Relaxed crystal structures

DyBi2O4Br (P4/mmm), relaxed in PBE:
{"group": "P4/mmm", "cell": {"a": 3.913, "c": 9.367}, "sites": [["Dy", "1a", 0, 0, 0], ["Bi", "2h", 0.5, 0.5, 0.267], ["O", "4i", 0, 0.5, 0.1476], ["Br", "1b", 0, 0, 0.5]]}

Lu3O4Br (Cmcm), relaxed in PBE:
{"group": "Cmcm", "cell": {"a": 3.704, "b": 12.385, "c": 10.612}, "sites": [["Lu", "4c", 0, 0.57, 0.25], ["Lu", "8f", 0, 0.8654, 0.0263], ["O", "8f", 0, 0.0199, 0.1283], ["O", "8f", 0, 0.6791, 0.0694], ["Br", "4c", 0, 0.3264, 0.25]]}

Er3O4Br (Cmcm), relaxed in PBE:
{"group": "Cmcm", "cell": {"a": 4.048, "b": 11.645, "c": 11.551}, "sites": [["Er", "4c", 0, 0.6183, 0.25], ["Er", "8f", 0, 0.3131, 0.1036], ["O", "4c", 0, 0.1902, 0.25], ["O", "4c", 0, 0.4331, 0.25], ["O", "8f", 0, 0.7296, 0.09], ["Br", "4a", 0, 0, 0]]}

Sm3O4Br (Cmcm), relaxed in PBE:
{"group": "Cmcm", "cell": {"a": 4.177, "b": 12.139, "c": 12.043}, "sites": [["Sm", "4c", 0, 0.6199, 0.25], ["Sm", "8f", 0, 0.3166, 0.1028], ["O", "4c", 0, 0.1954, 0.25], ["O", "4c", 0, 0.4354, 0.25], ["O", "8f", 0, 0.7306, 0.0901], ["Br", "4a", 0, 0, 0]]}

Er2HfO4Br2 (Ccce), relaxed in PBE:
{"group": "Ccce", "origin": 1, "cell": {"a": 5.276, "b": 24.517, "c": 5.276}, "sites": [["Hf", "4a", 0, 0, 0], ["Er", "8f", 0, 0.5988, 0], ["Br", "8f", 0, 0.1684, 0], ["O", "16i", 0.2236, 0.0519, 0.2236]]}

Tm2HfO4Br2 (Ccce), relaxed in PBE:
{"group": "Ccce", "origin": 1, "cell": {"a": 5.255, "b": 24.469, "c": 5.255}, "sites": [["Hf", "4a", 0, 0, 0], ["Tm", "8f", 0, 0.5985, 0], ["Br", "8f", 0, 0.1681, 0], ["O", "16i", 0.2259, 0.052, 0.2259]]}

Er3O3BrCl2 (C2/m), relaxed in PBE:
{"group": "C2/m", "cell": {"a": 16.001, "b": 5.332, "c": 9.02, "beta": 89.66}, "sites": [["Er", "4i", 0.0843, 0, 0.1246], ["Er", "4i", 0.4169, 0, 0.1268], ["Er", "4i", 0.7477, 0, 0.1261], ["O", "4g", 0, 0.2494, 0], ["O", "8j", 0.1667, 0.2498, -0.0038], ["Br", "4i", 0.084, 0, 0.6842], ["Cl", "4i", 0.4148, 0, 0.7099], ["Cl", "4i", 0.7559, 0, 0.7083]]}

Nd2LuO4Br (P4/nbm), relaxed in PBE:
{"group": "P4/nbm", "origin": 1, "cell": {"a": 5.661, "c": 9.392}, "sites": [["Lu", "2c", 0, 0.5, 0], ["Nd", "4g", 0, 0, 0.2544], ["O", "8m", 0.2213, 0.7213, 0.1457], ["Br", "2d", 0, 0.5, 0.5]]}

Ho2HfO4Br2 (Ccce), relaxed in PBE:
{"group": "Ccce", "origin": 1, "cell": {"a": 5.295, "b": 24.518, "c": 5.295}, "sites": [["Hf", "4a", 0, 0, 0], ["Ho", "8f", 0, 0.5992, 0], ["Br", "8f", 0, 0.1689, 0], ["O", "16i", 0.2218, 0.0519, 0.2218]]}
